Relaxed crystal structures

CaS (Fm-3m), relaxed in PBE:
{"group": "Fm-3m", "cell": {"a": 5.712}, "sites": [["Ca", "4a", 0, 0, 0], ["S", "4b", 0.5, 0.5, 0.5]]}

KCl (Fm-3m), relaxed in PBE:
{"group": "Fm-3m", "cell": {"a": 6.38}, "sites": [["K", "4a", 0, 0, 0], ["Cl", "4b", 0.5, 0.5, 0.5]]}

GaCl (Fm-3m), relaxed in PBE:
{"group": "Fm-3m", "cell": {"a": 6.099}, "sites": [["Ga", "4a", 0, 0, 0], ["Cl", "4b", 0.5, 0.5, 0.5]]}

KF (Fm-3m), relaxed in PBE:
{"group": "Fm-3m", "cell": {"a": 5.42}, "sites": [["K", "4a", 0, 0, 0], ["F", "4b", 0.5, 0.5, 0.5]]}
